Relaxed structures: Fm-3m NbN(100) on Fm-3m Li2O(111)

7 cells of NbN(100) on 8 of Li2O(111), with [011] along [10-1]; the film is strained by +3.6% and +2.6% in the plane and −0.9% along its normal. The learned potential PET-MAD placed the film on the substrate, for up to three pairs of terminations. DFT then relaxed up to 6 Å on each side of the interface, with the rest of the substrate held and the rest of the film rigid, and the same atoms of each slab alone.

The strained slab of Fm-3m NbN(100) alone (42 N and 42 Nb atoms), relaxed in r2SCAN+rVV10:
84
Lattice="3.2277 0 0 0 22.3624 0 0 0 25.6" pbc="T T F"
N 0.916 20.012 7.143
N 0.899 7.279 7.177
N 0.911 10.369 7.177
N 0.648 0.823 7.335
N 0.569 4.094 7.298
N 0.602 13.565 7.324
N 0.6 16.827 7.303
Nb 2.501 5.804 7.532
Nb 2.602 8.823 7.514
Nb 2.535 11.847 7.534
Nb 2.533 18.547 7.517
Nb 2.555 21.474 7.523
Nb 1.898 2.499 7.553
Nb 1.885 15.206 7.552
Nb 0.589 10.438 9.448
Nb 0.608 19.995 9.435
Nb 0.582 0.91 9.542
Nb 0.58 3.897 9.511
Nb 0.588 7.203 9.45
Nb 0.585 13.706 9.537
Nb 0.575 16.687 9.517
N 2.222 5.574 9.579
N 2.223 8.823 9.578
N 2.22 12.057 9.586
N 2.231 18.36 9.561
N 2.232 21.626 9.569
N 2.229 2.392 9.66
N 2.226 15.2 9.661
N 0.76 0.836 11.7
N 0.752 4.056 11.684
N 0.734 7.25 11.678
N 0.748 10.43 11.669
N 0.761 13.597 11.696
N 0.75 16.833 11.688
N 0.741 20.024 11.663
Nb 2.405 5.661 11.836
Nb 2.389 8.854 11.822
Nb 2.421 11.997 11.829
Nb 2.403 18.446 11.834
Nb 2.408 21.605 11.82
Nb 2.425 2.45 11.864
Nb 2.427 15.208 11.865
Nb 0.351 0.773 13.895
N 1.965 2.371 13.895
Nb 0.351 3.968 13.895
N 1.965 5.565 13.895
Nb 0.351 7.163 13.895
N 1.965 8.76 13.895
Nb 0.351 10.357 13.895
N 1.965 11.955 13.895
Nb 0.351 13.552 13.895
N 1.965 15.149 13.895
Nb 0.351 16.747 13.895
N 1.965 18.344 13.895
Nb 0.351 19.941 13.895
N 1.965 21.538 13.895
N 0.361 0.786 16.039
N 0.361 3.981 16.039
N 0.361 7.176 16.039
N 0.361 10.37 16.039
N 0.361 13.565 16.039
N 0.361 16.759 16.039
N 0.361 19.954 16.039
Nb 1.974 2.381 16.184
Nb 1.974 5.575 16.184
Nb 1.974 8.77 16.184
Nb 1.974 11.964 16.184
Nb 1.974 15.159 16.184
Nb 1.974 18.354 16.184
Nb 1.974 21.548 16.184
Nb 0.355 0.781 18.1
Nb 0.355 3.975 18.1
Nb 0.355 7.17 18.1
Nb 0.355 10.365 18.1
Nb 0.355 13.559 18.1
Nb 0.355 16.754 18.1
Nb 0.355 19.949 18.1
N 1.974 2.381 18.358
N 1.974 5.575 18.358
N 1.974 8.77 18.358
N 1.974 11.965 18.358
N 1.974 15.159 18.358
N 1.974 18.354 18.358
N 1.974 21.549 18.358
